Relaxed structures: amorphous SiO2/HfO2 with an oxide layer of 75% Na and 25% Al

Each slab has the added oxide between SiO2 below and HfO2 above. Learned potentials melted, quenched and relaxed it. DFT then relaxed only its middle, for up to 12 steps.

A slab (Al2Hf24Na6O102Si24), relaxed in r2SCAN:
158
Lattice="10.5 0 0 0 10.5 0 0 0 29" pbc="T T F"
O 0.847 8.879 5.475
O 0.932 1.259 5.691
O 0.265 6.257 5.802
O 2.784 7.264 5.817
Si 1.23 7.497 6.245
Si 0.783 10.255 6.326
O 1.045 3.868 6.396
O 5.348 8.243 6.427
O 8.918 4.305 6.464
O 4.71 5.647 6.555
Si 10.377 4.962 6.709
Si 4.135 7.156 6.674
Si 1.398 2.364 6.82
O 9.794 10.191 6.923
O 8.168 1.87 7.046
O 2.973 2.084 7.121
O 4.761 0.127 7.212
O 6.418 3.913 7.242
O 2.071 10.156 7.344
Si 7.937 3.423 7.419
O 7.31 9.97 7.427
Si 5.804 9.42 7.496
Si 8.584 0.428 7.669
Si 3.33 0.616 7.751
Si 5.347 4.935 7.871
O 1.03 7.616 7.875
O 0.608 2.029 8.201
O 3.703 7.353 8.233
O 10.328 5.417 8.271
O 4.253 4.157 8.78
O 5.888 6.121 8.893
O 8.192 3.64 8.993
Si 0.256 6.779 9.04
O 5.713 8.797 8.999
O 9.165 0.664 9.191
Si 4.938 7.411 9.29
O 3.46 0.611 9.358
Si 0.005 1.466 9.578
O 9.463 7.433 9.818
O 2.53 2.855 10.211
Si 3.769 3.891 10.289
O 1.23 6.522 10.334
O 1.106 0.586 10.359
Si 8.632 3.338 10.494
Si 2.595 1.282 10.556
O 10.072 2.642 10.566
O 4.527 7.462 10.793
O 7.31 8.666 10.887
O 5.025 3.309 11.092
O 3.261 5.156 11.095
Si 8.642 7.96 11.131
O 7.462 2.436 11.164
O 8.822 4.689 11.337
Na 7.112 0.197 11.559
Si 2.011 5.987 11.684
Na 1.409 9.39 11.981
O 2.995 1.052 12.056
Si 6.194 2.894 12.104
O 9.619 8.734 12.211
Si 4.239 7.888 12.307
O 7.941 6.688 12.431
O 2.709 7.28 12.45
O 4.374 9.437 12.603
O 1.167 5.102 12.719
Si 8.153 5.041 12.754
O 5.705 1.597 12.893
O 6.755 4.213 12.909
Al 4.272 0.589 13.151
O 8.871 0.68 13.229
O 5.365 7.168 13.235
Si 8.901 9.642 13.483
Si 6.905 7.458 13.607
O 7.372 8.998 13.663
O 9.079 4.708 14.043
O 1.77 9.195 14.152
Al 0.353 5.162 14.286
O 0.261 6.854 14.508
O 3.861 0.741 14.83
O 9.717 9.213 14.809
O 7.264 6.617 14.887
Si 0.589 8.344 14.88
Na 9.769 1.93 15.098
O 0.732 4.255 15.747
Hf 2.629 10.052 15.809
Na 2.693 2.897 15.923
O 6.257 3.834 16.073
Hf 7.778 5.055 16.086
O 1.29 0.823 16.4
O 1.154 8.435 16.4
Na 5.724 1.226 16.594
O 8.72 3.595 17.113
O 3.804 9.512 17.319
O 9.283 6.116 17.466
O 4.282 2.601 17.594
O 4.063 5.693 17.597
O 6.759 5.9 17.581
Na 5.305 7.65 17.63
Hf 0.168 4.341 17.778
O 9.352 9.482 17.762
Hf 5.44 4.272 17.869
Hf 0.04 7.742 18.022
Hf 0.357 0.424 18.207
O 10.321 2.32 18.185
O 1.227 6.178 18.358
O 7.277 0.92 18.551
O 1.945 3.847 18.712
O 1.283 9.06 18.905
Hf 8.415 2.56 19.091
O 1.989 0.876 19.203
O 6.986 4.039 19.249
Hf 2.982 5.796 19.209
Hf 8.01 6.078 19.235
O 7.035 7.942 19.163
Hf 3.264 2.399 19.285
Hf 3.204 9.572 19.266
Hf 8.017 9.665 19.271
O 9.535 4.41 19.642
O 3.901 7.669 19.657
O 9.497 0.647 19.812
O 4.401 0.667 19.787
O 4.296 4.231 19.77
O 9.495 7.606 19.753
O 3.067 2.48 21.388
O 8.314 2.479 21.384
O 3.062 5.972 21.39
O 8.311 5.972 21.391
O 3.065 9.471 21.391
O 8.314 9.469 21.389
O 0.34 2.475 21.584
O 5.591 2.474 21.58
O 0.337 5.974 21.593
O 5.589 5.973 21.587
O 0.34 9.471 21.587
O 5.59 9.472 21.584
Hf 4.478 0.724 21.873
Hf 9.728 0.723 21.871
Hf 4.474 4.223 21.872
Hf 9.725 4.223 21.877
Hf 4.475 7.721 21.874
Hf 9.725 7.723 21.88
Hf 1.812 2.474 22.972
Hf 7.062 2.474 22.968
Hf 1.811 5.972 22.976
Hf 7.06 5.972 22.975
Hf 1.811 9.472 22.975
Hf 7.06 9.472 22.972
O 3.105 0.725 23.343
O 8.354 0.726 23.338
O 3.103 4.223 23.346
O 8.353 4.222 23.348
O 3.102 7.722 23.345
O 8.352 7.723 23.35
O 0.665 0.724 23.398
O 5.915 0.725 23.398
O 0.662 4.221 23.404
O 5.912 4.222 23.397
O 0.662 7.725 23.407
O 5.912 7.724 23.4
